Relaxed structures: I4/mmm HfH2(101) on I-42d AgInTe2(001)

13 cells of HfH2(101) on 3 of AgInTe2(001), with [1-2-1] along [110]; the film is strained by +4.0% and −1.7% in the plane and −1.0% along its normal. The learned potential PET-MAD placed the film on the substrate, for up to three pairs of terminations. DFT then relaxed up to 6 Å on each side of the interface, with the rest of the substrate held and the rest of the film rigid, and the same atoms of each slab alone.

The interface (21 Ag, 104 H, 52 Hf, 21 In and 42 Te atoms), relaxed in r2SCAN+rVV10:
240
Lattice="6.4964 6.4964 0 -12.9928 6.4964 0 0 0 46.08" pbc="T T F"
Te -8.398 5.431 6.82
Te -1.902 5.431 6.82
Te 4.595 5.431 6.82
Ag -2.347 3.596 8.684
Ag -8.843 10.092 8.684
Ag -2.347 10.092 8.684
In -7.005 6.089 8.981
In -0.509 6.089 8.981
In 5.988 6.089 8.981
Te -4.85 4.731 10.125
Te 1.646 4.731 10.125
Te -4.85 11.228 10.125
Te -1.735 1.645 10.443
Te -8.231 8.142 10.443
Te -1.735 8.142 10.443
In -6.45 3.262 11.913
In 0.046 3.262 11.913
Ag -9.93 6.338 11.882
Ag -3.434 6.338 11.882
Ag 3.062 6.338 11.882
In -6.45 9.759 11.913
Te -8.12 4.9 13.477
Te -1.624 4.9 13.477
Te 4.872 4.9 13.477
Te -11.369 8.093 13.477
Te -4.872 8.093 13.477
Te 1.624 8.093 13.477
Ag 0 0 15.064
In -3.248 3.248 15.064
In 3.248 3.248 15.064
Ag -6.496 6.496 15.064
Ag 0 6.496 15.064
In -3.248 9.745 15.064
Te -1.596 1.624 16.65
Te -4.9 4.872 16.65
Te 1.596 4.872 16.65
Te -8.093 8.12 16.65
Te -1.596 8.12 16.65
Te -4.9 11.369 16.65
Ag -6.496 3.248 18.236
Ag 0 3.248 18.236
In -9.745 6.496 18.236
In -3.248 6.496 18.236
In 3.248 6.496 18.236
Ag -6.496 9.745 18.236
Te 1.624 1.652 19.823
Te -8.12 4.845 19.823
Te -1.624 4.845 19.823
Te -4.872 8.148 19.823
Te 1.624 8.148 19.823
Te -8.12 11.341 19.823
In 0 0 21.409
Ag -3.248 3.248 21.409
Ag 3.248 3.248 21.409
In -6.496 6.496 21.409
In 0 6.496 21.409
Ag -3.248 9.745 21.409
Te -1.652 1.624 22.995
Te -4.845 4.872 22.995
Te 1.652 4.872 22.995
Te -8.148 8.12 22.995
Te -1.652 8.12 22.995
Te -4.845 11.369 22.995
In -6.495 3.297 24.503
Ag 3.409 6.361 24.545
Ag -10.071 6.853 24.483
In -0.108 3.419 24.603
Ag -3.234 6.491 24.637
In -6.249 9.538 24.619
Te -8.576 4.703 25.71
Te 1.585 7.993 25.926
Te -8.113 11.062 26.032
Te 1.167 1.533 26.201
Te -1.667 4.966 26.413
Te -4.89 7.809 26.451
In -9.406 8.918 27.512
In -2.924 2.627 27.646
In -2.641 9.209 27.663
Ag 5.531 6.773 27.936
Ag -8.307 6.314 28.004
Ag -0.169 7.007 27.998
Te -5.818 4.363 28.133
Te 2.246 5.198 28.213
Te -5.078 11.211 28.174
H 0.242 2.035 29.668
H -7.159 7.998 29.713
H -2.244 4.029 29.755
H -1.88 7.371 29.84
H -7.835 4.445 29.892
H -4.673 6.096 29.864
H -10.268 6.542 29.897
H 3.645 7.009 29.927
H 1.23 8.862 29.876
H 3.243 3.373 30.022
H -4.323 9.302 29.955
H -6.882 11.431 30.004
H 0.62 5.382 30.168
Hf -0.706 9.063 30.181
Hf -1.688 2.076 30.339
Hf 4.255 5.124 30.349
Hf -4.136 4.082 30.407
Hf -6.608 6.086 30.4
Hf -12.193 6.649 30.364
Hf 1.737 7.067 30.438
Hf -9.055 8.057 30.367
Hf -3.197 11.123 30.35
Hf 1.336 3.546 30.48
Hf -1.209 5.593 30.516
Hf -6.186 9.618 30.454
Hf -3.651 7.595 30.617
H -3.592 2.229 31.105
H -0.602 3.711 31.095
H -6.074 4.213 31.102
H -8.543 6.209 31.106
H 5.384 6.751 31.103
H -0.148 7.277 31.123
H -5.599 7.743 31.142
H -11.043 8.205 31.091
H -2.547 9.288 31.1
H -8.086 9.754 31.102
H -5.092 11.293 31.138
H 2.39 5.213 31.178
H -3.112 5.703 31.161
H -1.821 2.055 32.42
H -4.317 4.039 32.443
H 4.174 5.067 32.421
H -6.803 6.047 32.43
H -12.316 6.565 32.408
H -9.312 8.062 32.446
H -0.818 9.081 32.364
H -3.304 11.079 32.417
H 1.183 3.562 32.482
H -1.319 5.555 32.505
H 1.663 7.064 32.459
H -6.317 9.583 32.469
H -3.822 7.575 32.559
Hf -3.701 2.192 33.148
Hf -0.725 3.69 33.147
Hf -6.224 4.181 33.11
Hf -8.706 6.198 33.132
Hf 5.268 6.701 33.136
Hf -0.242 7.227 33.138
Hf -11.201 8.196 33.133
Hf -2.693 9.228 33.15
Hf -8.223 9.711 33.139
Hf -5.208 11.212 33.134
Hf 2.278 5.202 33.151
Hf -3.229 5.695 33.172
Hf -5.739 7.709 33.163
H -0.163 1.834 33.774
H 2.831 3.339 33.781
H -2.667 3.832 33.782
H -8.148 4.359 33.764
H 0.321 5.352 33.787
H -5.182 5.831 33.782
H -10.649 6.345 33.764
H 3.333 6.837 33.773
H -2.174 7.354 33.799
H -7.675 7.847 33.782
H 0.839 8.841 33.76
H -4.661 9.351 33.79
H -7.162 11.345 33.773
H 1.482 1.671 35.148
H -4.014 2.171 35.148
H -1.016 3.67 35.148
H -6.513 4.169 35.148
H 1.982 5.169 35.148
H -3.515 5.669 35.148
H -9.012 6.168 35.148
H 4.981 6.668 35.148
H -0.516 7.168 35.148
H -6.013 7.667 35.148
H -3.015 9.167 35.148
H -8.512 9.666 35.148
H -5.514 11.165 35.148
Hf -0.444 1.815 35.789
Hf 2.554 3.314 35.789
Hf -2.943 3.814 35.789
Hf -8.44 4.313 35.789
Hf 0.056 5.313 35.789
Hf -5.441 5.812 35.789
Hf -10.938 6.312 35.789
Hf 3.054 6.812 35.789
Hf -2.443 7.312 35.789
Hf -7.94 7.811 35.789
Hf 0.555 8.811 35.789
Hf -4.942 9.31 35.789
Hf -7.44 11.309 35.789
H -2.373 1.958 36.503
H 0.626 3.457 36.503
H -4.871 3.957 36.503
H 3.624 4.956 36.503
H -1.873 5.456 36.503
H -7.37 5.956 36.503
H -12.867 6.456 36.503
H 1.125 6.955 36.503
H -4.372 7.455 36.503
H -9.869 7.955 36.503
H -1.373 8.954 36.503
H -6.87 9.454 36.503
H -3.872 10.953 36.503
H -0.69 1.79 37.872
H 2.308 3.29 37.872
H -3.189 3.789 37.872
H -0.191 5.288 37.872
H -5.688 5.788 37.872
H -11.185 6.288 37.872
H 2.808 6.788 37.872
H -2.689 7.287 37.872
H -8.186 7.787 37.872
H 0.309 8.787 37.872
H -5.188 9.286 37.872
H -2.19 10.785 37.872
H -7.686 11.285 37.872
Hf -2.631 1.928 38.507
Hf 0.368 3.428 38.507
Hf -5.129 3.927 38.507
Hf 3.366 4.927 38.507
Hf -2.131 5.426 38.507
Hf -7.628 5.926 38.507
Hf 6.365 6.426 38.507
Hf 0.868 6.926 38.507
Hf -4.629 7.425 38.507
Hf -10.126 7.925 38.507
Hf -1.631 8.924 38.507
Hf -7.128 9.424 38.507
Hf -4.13 10.923 38.507
H 0.994 1.592 39.305
H -1.505 3.591 39.305
H -7.002 4.09 39.305
H 1.493 5.09 39.305
H -4.004 5.59 39.305
H -9.501 6.089 39.305
H 4.492 6.589 39.305
H -1.005 7.089 39.305
H -6.502 7.588 39.305
H 1.993 8.588 39.305
H -3.504 9.088 39.305
H -9.001 9.587 39.305
H -6.003 11.087 39.305

The strained slab of I4/mmm HfH2(101) alone (104 H and 52 Hf atoms), relaxed in r2SCAN+rVV10:
156
Lattice="6.4964 6.4964 0 -12.9928 6.4964 0 0 0 23.04" pbc="T T F"
H 0.458 2.001 6.689
H 3.456 3.5 6.689
H -2.041 4 6.689
H -7.538 4.5 6.689
H 0.958 5.499 6.689
H -4.539 5.999 6.689
H -10.036 6.498 6.689
H 3.956 6.998 6.689
H -1.541 7.498 6.69
H -7.038 7.998 6.689
H 1.457 8.997 6.689
H -4.04 9.497 6.689
H -6.538 11.496 6.689
Hf -1.413 2.148 7.534
Hf 1.585 3.647 7.534
Hf -3.912 4.147 7.534
Hf 4.583 5.146 7.534
Hf -0.913 5.646 7.534
Hf -6.411 6.146 7.534
Hf -11.907 6.646 7.534
Hf 2.085 7.145 7.534
Hf -3.412 7.645 7.534
Hf -8.909 8.145 7.534
Hf -0.414 9.144 7.534
Hf -5.911 9.644 7.534
Hf -2.913 11.143 7.534
H -3.36 2.286 8.122
H -0.361 3.786 8.122
H -5.858 4.285 8.122
H 2.637 5.285 8.122
H -2.86 5.785 8.122
H -8.357 6.284 8.122
H 5.635 6.784 8.122
H 0.138 7.284 8.122
H -5.359 7.783 8.122
H -10.855 8.283 8.122
H -2.36 9.283 8.122
H -7.857 9.782 8.122
H -4.859 11.281 8.122
H -1.681 2.095 9.492
H 1.317 3.594 9.492
H -4.18 4.094 9.492
H 4.315 5.093 9.492
H -1.181 5.593 9.492
H -6.678 6.093 9.492
H -12.175 6.593 9.492
H 1.817 7.092 9.491
H -3.68 7.592 9.492
H -9.177 8.092 9.492
H -0.682 9.091 9.492
H -6.179 9.591 9.492
H -3.18 11.09 9.492
Hf -3.634 2.23 10.192
Hf -0.636 3.729 10.192
Hf -6.132 4.229 10.192
Hf 2.363 5.229 10.192
Hf -3.134 5.728 10.192
Hf -8.631 6.228 10.192
Hf 5.361 6.728 10.192
Hf -0.136 7.227 10.192
Hf -5.633 7.727 10.192
Hf -11.13 8.227 10.192
Hf -2.634 9.226 10.192
Hf -8.131 9.726 10.192
Hf -5.133 11.225 10.192
H -0.075 1.865 10.833
H 2.924 3.364 10.833
H -2.573 3.864 10.833
H -8.07 4.364 10.833
H 0.425 5.363 10.833
H -5.072 5.863 10.833
H -10.569 6.363 10.833
H 3.424 6.862 10.833
H -2.073 7.362 10.833
H -7.57 7.862 10.833
H 0.925 8.861 10.833
H -4.572 9.361 10.833
H -7.071 11.36 10.833
H 1.553 1.666 12.194
H -3.944 2.166 12.194
H -0.946 3.665 12.194
H -6.443 4.165 12.194
H 2.052 5.164 12.194
H -3.445 5.664 12.194
H -8.942 6.164 12.194
H 5.051 6.664 12.194
H -0.446 7.163 12.194
H -5.943 7.663 12.194
H -2.945 9.162 12.194
H -8.442 9.662 12.194
H -5.444 11.161 12.194
Hf -0.374 1.81 12.835
Hf 2.624 3.309 12.835
Hf -2.873 3.809 12.835
Hf -8.37 4.309 12.835
Hf 0.126 5.308 12.835
Hf -5.371 5.808 12.835
Hf -10.868 6.308 12.835
Hf 3.124 6.808 12.835
Hf -2.373 7.307 12.835
Hf -7.87 7.807 12.835
Hf 0.625 8.806 12.835
Hf -4.871 9.306 12.835
Hf -7.37 11.305 12.835
H -2.303 1.954 13.549
H 0.696 3.453 13.549
H -4.801 3.953 13.549
H 3.694 4.952 13.549
H -1.803 5.452 13.549
H -7.3 5.952 13.549
H -12.797 6.451 13.549
H 1.195 6.951 13.549
H -4.302 7.451 13.549
H -9.798 7.95 13.549
H -1.303 8.95 13.549
H -6.8 9.45 13.549
H -3.802 10.949 13.549
H -0.62 1.786 14.918
H 2.378 3.285 14.918
H -3.119 3.785 14.918
H -0.121 5.284 14.918
H -5.617 5.784 14.918
H -11.114 6.284 14.918
H 2.878 6.783 14.918
H -2.619 7.283 14.918
H -8.116 7.783 14.918
H 0.379 8.782 14.918
H -5.118 9.282 14.918
H -2.119 10.781 14.918
H -7.616 11.281 14.918
Hf -2.56 1.924 15.553
Hf 0.438 3.423 15.553
Hf -5.059 3.923 15.553
Hf 3.436 4.922 15.553
Hf -2.061 5.422 15.553
Hf -7.558 5.922 15.553
Hf 0.938 6.921 15.553
Hf -4.559 7.421 15.553
Hf -10.056 7.921 15.553
Hf -1.561 8.92 15.553
Hf -7.058 9.42 15.553
Hf -4.059 10.919 15.553
Hf -6.558 12.918 15.553
H 1.064 1.587 16.351
H -1.435 3.586 16.351
H -6.932 4.086 16.351
H 1.563 5.086 16.351
H -3.933 5.585 16.351
H -9.43 6.085 16.351
H 4.562 6.585 16.351
H -0.935 7.084 16.351
H -6.432 7.584 16.351
H 2.063 8.584 16.351
H -3.434 9.083 16.351
H -8.931 9.583 16.351
H -5.932 11.082 16.351
